Relaxed surfaces of BiNbTiO6 (Pna21)

Miller indices refer to the conventional cell with roughly a = 11.0 Å, b = 5.4 Å, c = 7.5 Å. A slab's termination, or an adsorbate's site, needn't be the most stable one. Unless it was free, the lattice is the bulk crystal's, which may come from another functional.

A (210) slab (12 Bi, 12 Nb, 72 O and 12 Ti atoms), relaxed in r2SCAN:
108
Lattice="7.5138 0 0 0 15.3718 0 0 0 25.882" pbc="T T F"
O 1.88 7.492 7.386
O 5.652 3.493 7.523
O 3.459 5.142 7.501
O 0.306 5.21 7.494
O 5.634 6.891 7.816
Bi 1.871 10.18 7.925
Nb 3.669 6.93 7.973
Ti 0.068 7 7.997
Ti 3.933 3.409 8.215
Nb 7.436 3.501 8.235
O 1.887 2.994 8.31
O 7.246 1.508 8.43
O 7.338 8.965 8.448
O 0.526 11.847 8.448
O 3.278 11.867 8.36
O 4.059 1.529 8.465
O 3.924 8.986 8.465
Bi 5.679 0.04 8.995
Bi 1.912 0.91 9.282
O 5.66 12.806 9.736
O 0.259 6.838 9.797
O 3.474 6.808 9.813
O 4.245 3.963 9.926
O 7.081 3.985 9.973
O 1.878 9.383 9.985
Ti 0.085 12.53 9.982
Nb 3.791 12.507 9.971
O 0.272 14.473 9.955
O 3.493 14.464 9.968
Ti 3.821 9.028 10.304
Nb 7.403 9.026 10.366
Bi 5.667 5.956 10.659
O 5.614 8.278 10.68
O 4.2 10.709 10.821
O 7.067 10.758 10.845
O 1.888 12.263 10.78
O 5.634 0.124 11.205
O 3.245 1.507 11.186
O 0.517 1.556 11.191
O 1.878 3.921 11.416
Bi 1.884 6.375 11.645
Ti 0.099 3.24 11.724
Nb 3.685 3.242 11.665
Ti 3.847 15.019 11.937
Nb 0.004 15.058 11.979
O 5.65 2.921 12.064
O 0.469 8.287 12.186
O 3.285 8.258 12.169
O 4.079 13.205 12.174
O 7.205 13.201 12.203
O 4.083 5.368 12.261
O 7.204 5.377 12.258
O 1.898 14.796 12.306
Bi 5.676 11.493 12.89
Bi 1.919 12.442 12.992
O 0.326 3.195 13.621
O 3.448 3.186 13.624
O 5.655 9.138 13.576
O 4.226 0.276 13.697
O 7.042 0.304 13.713
O 0.322 10.73 13.708
O 3.448 10.734 13.679
O 1.893 5.642 13.818
Ti 0.09 8.916 13.945
Nb 3.761 8.876 13.904
Bi 5.641 2.188 14.237
Ti 3.856 5.323 14.158
Nb 7.442 5.321 14.217
O 5.635 4.642 14.466
O 4.274 7.007 14.691
O 7.002 7.056 14.696
O 1.877 8.439 14.677
O 3.31 13.177 15.037
O 5.645 11.672 15.102
O 0.443 13.225 15.061
O 1.857 0.285 15.202
Bi 1.91 2.607 15.223
Nb 3.646 14.909 15.516
Ti 0.064 14.907 15.578
O 3.324 4.578 15.909
O 4.029 9.462 15.927
O 7.25 9.47 15.914
Nb 0.034 11.427 15.911
Ti 3.842 11.405 15.9
O 5.635 14.552 15.897
O 0.488 4.6 15.956
O 4.016 1.725 16.085
O 7.231 1.755 16.069
O 1.903 11.128 16.146
Bi 5.669 7.653 16.6
Bi 1.922 8.523 16.887
O 0.302 7.034 17.417
O 4.283 12.087 17.434
O 0.168 14.949 17.417
O 3.581 14.969 17.434
O 3.489 7.055 17.453
O 7.035 12.068 17.522
Nb 3.679 5.062 17.647
O 5.644 5.569 17.572
Ti 0.176 5.154 17.667
Ti 3.825 1.563 17.885
Nb 7.426 1.633 17.909
Bi 5.628 13.754 17.957
O 1.878 1.672 18.066
O 4.062 3.353 18.388
O 7.216 3.421 18.381
O 1.896 5.07 18.359
O 5.636 1.071 18.496

A (110) slab (12 Bi, 12 Nb, 72 O and 12 Ti atoms), relaxed in r2SCAN:
108
Lattice="7.5138 0 0 0 12.2903 0 0 0 29.0258" pbc="T T F"
Bi 5.674 4.465 7.701
O 3.241 1.222 7.803
O 0.518 1.217 7.919
Bi 1.837 11.733 7.864
O 1.879 9.082 8.164
O 0.208 4.178 8.53
O 3.605 4.167 8.51
O 5.664 2.583 8.661
O 5.637 8.603 8.664
O 3.933 10.815 8.721
O 7.343 10.792 8.722
Nb 3.655 8.739 8.906
Ti 0.016 8.844 8.909
O 0.352 6.965 9.022
O 3.436 6.898 9.066
Ti 0.085 2.324 9.177
Nb 3.667 2.295 9.179
O 5.653 5.47 9.542
O 1.882 2.357 9.959
O 1.88 11.675 10.039
Nb 0.136 5.491 10.13
Ti 3.807 5.366 10.168
O 4.253 0.899 10.451
O 7.024 0.948 10.498
Ti 3.826 11.393 10.468
Nb 7.378 11.411 10.587
O 1.937 5.199 10.711
O 0.22 9.187 10.671
O 3.473 9.183 10.687
O 4.069 3.623 10.999
O 7.265 3.625 11.047
O 5.61 10.832 11.007
O 4.253 6.401 11.74
O 7.077 6.432 11.747
Bi 5.693 8.411 11.852
Bi 5.707 2.365 12.111
Bi 1.858 3.231 12.07
O 3.296 11.248 12.431
O 0.473 11.277 12.464
Bi 1.91 9.184 12.641
O 1.873 6.849 13.178
O 0.313 1.815 13.274
O 3.468 1.816 13.319
O 4.07 8.481 13.513
O 7.209 8.478 13.5
O 5.658 0.183 13.559
Ti 0.066 6.284 13.63
Nb 3.685 6.269 13.591
O 0.438 4.527 13.781
O 3.328 4.488 13.807
Nb 3.802 0.01 13.902
Ti 0.136 0.078 13.981
O 5.652 6.136 14.118
O 5.636 3.138 14.343
O 1.879 12.195 14.683
O 1.895 9.197 14.908
Ti 3.893 2.965 15.045
Nb 0.045 3.033 15.124
O 4.195 10.807 15.245
O 7.085 10.845 15.218
Ti 3.822 9.05 15.396
Nb 7.442 9.065 15.435
O 1.901 2.861 15.466
O 0.313 6.852 15.512
O 3.452 6.855 15.526
O 7.225 1.227 15.707
O 4.07 1.228 15.751
O 5.63 8.484 15.848
Bi 5.667 6.149 16.385
O 4.23 4.057 16.562
O 7.053 4.086 16.595
Bi 1.95 0.678 16.915
Bi 5.615 12.102 16.956
Bi 1.936 6.922 17.174
O 0.496 8.933 17.286
O 3.32 8.902 17.279
O 1.853 4.501 18.019
O 0.312 11.71 18.026
O 3.508 11.708 17.979
O 7.23 6.151 18.339
O 5.694 10.135 18.314
Nb 3.621 3.922 18.439
O 3.977 6.146 18.355
O 3.267 2.095 18.528
O 0.496 2.144 18.575
Ti 0.069 3.941 18.558
Nb 3.893 9.842 18.896
Ti 0.05 9.968 18.858
O 5.637 3.659 18.986
O 5.639 0.686 19.066
O 1.896 9.863 19.484
Ti 3.842 0.719 19.848
Nb 7.424 0.748 19.847
O 4.109 8.368 20.004
O 7.193 8.436 19.96
Ti 3.773 6.489 20.117
Nb 7.412 6.594 20.12
O 0.176 4.518 20.304
O 3.586 4.541 20.304
O 1.908 0.46 20.365
O 1.88 6.731 20.362
O 3.965 11.155 20.496
O 7.362 11.166 20.516
O 5.635 6.252 20.862
O 4.275 1.826 21.107
O 6.998 1.821 21.223
Bi 5.594 3.6 21.162
Bi 1.917 10.868 21.324

A (001) slab (8 Bi, 8 Nb, 48 O and 8 Ti atoms), relaxed in r2SCAN with the first 28 atoms held:
72
Lattice="5.3304 0 0 0 11.0743 0 0 0 28.4042" pbc="T T F"
O 1.229 0.293 11.324
O 1.436 5.831 11.324
Nb 5.133 1.644 11.573
Nb 2.862 7.181 11.573
Ti 2.492 3.988 11.667
Ti 0.174 9.525 11.667
O 3.912 5.243 11.87
O 4.084 10.78 11.87
O 3.354 2.389 12.041
O 4.642 7.926 12.041
Bi 2.366 0.434 13.5
O 0.283 1.584 13.486
O 1.798 4.204 13.466
Bi 0.299 5.971 13.5
O 2.382 7.121 13.486
O 0.867 9.742 13.466
O 3.376 2.331 14.904
O 4.619 7.869 14.904
O 3.894 5.244 15.081
O 4.101 10.781 15.081
Nb 2.468 3.893 15.33
Nb 0.197 9.43 15.33
Ti 5.157 1.549 15.424
Ti 2.839 7.086 15.424
O 1.247 0.294 15.627
O 1.418 5.832 15.627
O 0.689 3.148 15.798
O 1.976 8.685 15.798
O 3.777 2.272 7.184
O 4.219 7.809 7.184
O 0.773 3.162 7.354
O 2.768 5.23 7.397
O 1.892 8.699 7.354
O 5.227 10.767 7.397
Ti 0.018 1.424 7.978
Nb 2.507 3.344 7.957
Ti 2.647 6.961 7.978
Nb 0.158 8.881 7.957
O 1.737 1.429 8.771
O 0.928 6.966 8.771
O 4.467 1.276 9.646
O 3.529 6.813 9.646
O 2.858 3.879 9.733
O 5.138 9.416 9.733
Bi 5.197 5.331 9.806
Bi 2.799 10.868 9.806
O 0.69 3.19 11.112
O 1.975 8.727 11.112
O 4.529 1.326 17.202
O 2.933 3.96 17.197
O 3.467 6.863 17.202
O 5.063 9.497 17.197
Bi 4.972 5.088 17.299
Bi 3.023 10.625 17.299
O 0.665 3.258 18.638
O 2 8.795 18.638
O 1.321 0.332 18.871
O 1.344 5.869 18.871
Nb 5.06 1.721 19.153
Nb 2.935 7.258 19.153
Ti 2.399 4.036 19.309
Ti 0.266 9.573 19.309
O 3.905 5.288 19.37
O 4.091 10.825 19.37
O 3.309 2.399 19.61
O 4.687 7.936 19.61
Bi 2.187 0.454 20.873
O 0.37 1.612 20.907
O 1.759 4.278 20.945
Bi 0.478 5.991 20.873
O 2.295 7.149 20.907
O 0.906 9.815 20.945

A (010) slab (8 Bi, 8 Nb, 48 O and 8 Ti atoms), relaxed in r2SCAN:
72
Lattice="7.5138 0 0 0 11.0743 0 0 0 25.2692" pbc="T T F"
O 7.337 0.193 7.428
O 3.97 0.269 7.465
O 1.898 9.344 7.716
O 4.228 3.236 8.138
O 7.075 3.238 8.082
O 5.634 9.252 8.339
Ti 0.069 9.68 8.349
Nb 3.703 9.714 8.35
O 1.91 1.624 8.625
Nb 0.055 1.57 8.724
Bi 1.902 6.264 8.731
Ti 3.835 1.631 8.774
Bi 5.646 4.694 8.764
O 0.442 7.81 9.325
O 3.33 7.794 9.359
O 5.641 1.29 9.552
O 0.248 10.673 9.839
O 3.516 10.647 9.917
O 0.391 5.307 10.044
O 3.394 5.308 10.048
O 5.617 6.943 10.553
O 0.413 2.328 10.702
O 3.367 2.301 10.69
O 5.654 4.02 10.8
Ti 3.82 7.192 11.102
Nb 7.375 7.223 11.102
Bi 5.658 10.78 11.124
Ti 0.092 3.933 11.429
Nb 3.693 3.928 11.501
Bi 1.884 0.566 11.648
O 1.901 7.163 11.654
O 1.877 4.223 12.095
O 4.229 8.742 12.053
O 7.068 8.775 12.096
O 4.069 5.836 12.543
O 7.227 5.847 12.545
O 4.069 0.298 12.726
O 7.227 0.31 12.725
O 4.229 3.205 13.217
O 7.068 3.238 13.173
O 1.877 9.76 13.174
O 1.901 1.626 13.615
Bi 1.884 6.103 13.621
Ti 0.092 9.47 13.84
Nb 3.693 9.465 13.769
Bi 5.658 5.243 14.145
Ti 3.82 1.655 14.167
Nb 7.375 1.686 14.167
O 5.654 9.557 14.469
O 3.367 7.838 14.579
O 0.413 7.865 14.568
O 5.617 1.405 14.716
O 0.391 10.844 15.225
O 3.394 10.846 15.221
O 0.248 5.136 15.43
O 3.516 5.11 15.352
O 5.641 6.827 15.717
O 0.442 2.273 15.945
O 3.33 2.257 15.91
Bi 1.902 0.727 16.539
Nb 0.055 7.107 16.545
Ti 3.835 7.168 16.496
Bi 5.646 10.231 16.505
O 1.91 7.161 16.644
O 5.634 3.715 16.931
Ti 0.069 4.143 16.921
Nb 3.703 4.176 16.919
O 4.228 8.773 17.131
O 7.075 8.775 17.187
O 1.898 3.807 17.554
O 7.337 5.73 17.841
O 3.97 5.806 17.804

A (001) slab (16 Bi, 16 Nb, 96 O and 16 Ti atoms), relaxed in r2SCAN with the first 60 atoms held:
144
Lattice="10.6608 0 0 0 11.0743 0 0 0 29.8416" pbc="T T F"
O 0.711 3.206 12.584
O 6.042 3.206 12.584
O 1.954 8.743 12.584
O 7.284 8.743 12.584
O 1.229 0.293 12.762
O 6.559 0.293 12.762
O 1.436 5.831 12.762
O 6.767 5.831 12.762
Nb 5.133 1.644 13.01
Nb 10.464 1.644 13.01
Nb 2.862 7.181 13.01
Nb 8.193 7.181 13.01
Ti 2.492 3.988 13.104
Ti 7.822 3.988 13.104
Ti 0.174 9.525 13.104
Ti 5.504 9.525 13.104
O 3.912 5.243 13.308
O 9.242 5.243 13.308
O 4.084 10.78 13.308
O 9.414 10.78 13.308
O 3.354 2.389 13.478
O 8.684 2.389 13.478
O 4.642 7.926 13.478
O 9.972 7.926 13.478
Bi 2.366 0.434 14.938
Bi 7.696 0.434 14.938
O 0.283 1.584 14.923
O 5.614 1.584 14.923
O 1.798 4.204 14.904
O 7.129 4.204 14.904
Bi 0.299 5.971 14.938
Bi 5.63 5.971 14.938
O 2.382 7.121 14.923
O 7.712 7.121 14.923
O 0.867 9.742 14.904
O 6.197 9.742 14.904
O 3.376 2.331 16.341
O 8.707 2.331 16.341
O 4.619 7.869 16.341
O 9.95 7.869 16.341
O 3.894 5.244 16.519
O 9.225 5.244 16.519
O 4.101 10.781 16.519
O 9.432 10.781 16.519
Nb 2.468 3.893 16.767
Nb 7.798 3.893 16.767
Nb 0.197 9.43 16.767
Nb 5.528 9.43 16.767
Ti 5.157 1.549 16.861
Ti 10.487 1.549 16.861
Ti 2.839 7.086 16.861
Ti 8.169 7.086 16.861
O 1.247 0.294 17.064
O 6.577 0.294 17.064
O 1.418 5.832 17.064
O 6.749 5.832 17.064
O 0.689 3.148 17.235
O 6.019 3.148 17.235
O 1.976 8.685 17.235
O 7.307 8.685 17.235
O 1.751 4.282 7.37
O 0.914 9.82 7.37
Bi 2.254 0.459 7.481
O 0.493 1.665 7.478
Bi 0.412 5.996 7.481
O 2.172 7.202 7.478
O 3.47 2.34 8.613
O 9.856 7.877 8.613
O 8.819 2.602 8.653
O 4.507 8.14 8.653
O 9.213 5.31 8.863
O 4.113 10.847 8.863
Nb 2.461 3.899 9.015
O 3.765 5.338 9.03
Nb 0.205 9.436 9.015
O 9.561 10.875 9.03
Ti 10.393 1.67 9.067
Ti 2.933 7.207 9.067
O 6.08 3.042 9.318
O 7.246 8.579 9.318
O 6.468 0.211 9.384
Ti 5.061 1.437 9.442
Nb 7.753 3.948 9.41
O 6.858 5.748 9.384
Ti 8.265 6.974 9.442
Nb 5.573 9.485 9.41
O 1.399 0.328 9.486
O 1.266 5.866 9.486
O 0.731 3.214 9.756
O 1.934 8.751 9.756
O 4.477 1.371 11.12
Bi 10.649 4.981 11.082
Bi 4.804 5.176 11.073
O 8.849 6.908 11.12
Bi 2.677 10.518 11.082
Bi 8.522 10.713 11.073
O 9.822 1.382 11.168
O 8.256 3.873 11.161
O 2.9 4.01 11.171
O 3.504 6.919 11.168
O 5.07 9.41 11.161
O 10.426 9.547 11.171
O 4.489 1.368 18.681
O 9.769 1.41 18.692
O 2.923 3.93 18.739
O 8.227 3.99 18.687
O 3.557 6.947 18.692
O 8.837 6.905 18.681
O 5.099 9.527 18.687
O 10.402 9.468 18.739
Bi 5.332 4.931 18.77
Bi 10.152 5.162 18.762
Bi 7.994 10.468 18.77
Bi 3.174 10.7 18.762
O 6.055 3.194 20.111
O 7.271 8.731 20.111
O 6.727 0.308 20.37
Nb 10.377 1.557 20.397
O 6.599 5.845 20.37
Nb 2.949 7.094 20.397
O 1.141 0.261 20.453
O 0.776 3.124 20.501
Ti 2.443 4.067 20.454
O 1.524 5.798 20.453
O 1.89 8.661 20.501
Ti 0.223 9.604 20.454
Nb 4.966 1.687 20.772
O 9.113 5.334 20.816
Nb 8.36 7.224 20.772
O 4.213 10.872 20.816
Ti 7.774 3.947 20.869
Ti 5.552 9.484 20.869
O 3.869 5.329 21.008
O 9.457 10.866 21.008
O 8.789 2.376 21.245
O 3.418 2.644 21.196
O 4.537 7.913 21.245
O 9.908 8.181 21.196
Bi 7.562 0.403 22.373
O 5.772 1.617 22.418
Bi 5.764 5.94 22.373
O 7.554 7.154 22.418
O 7.082 4.253 22.458
O 6.244 9.79 22.458
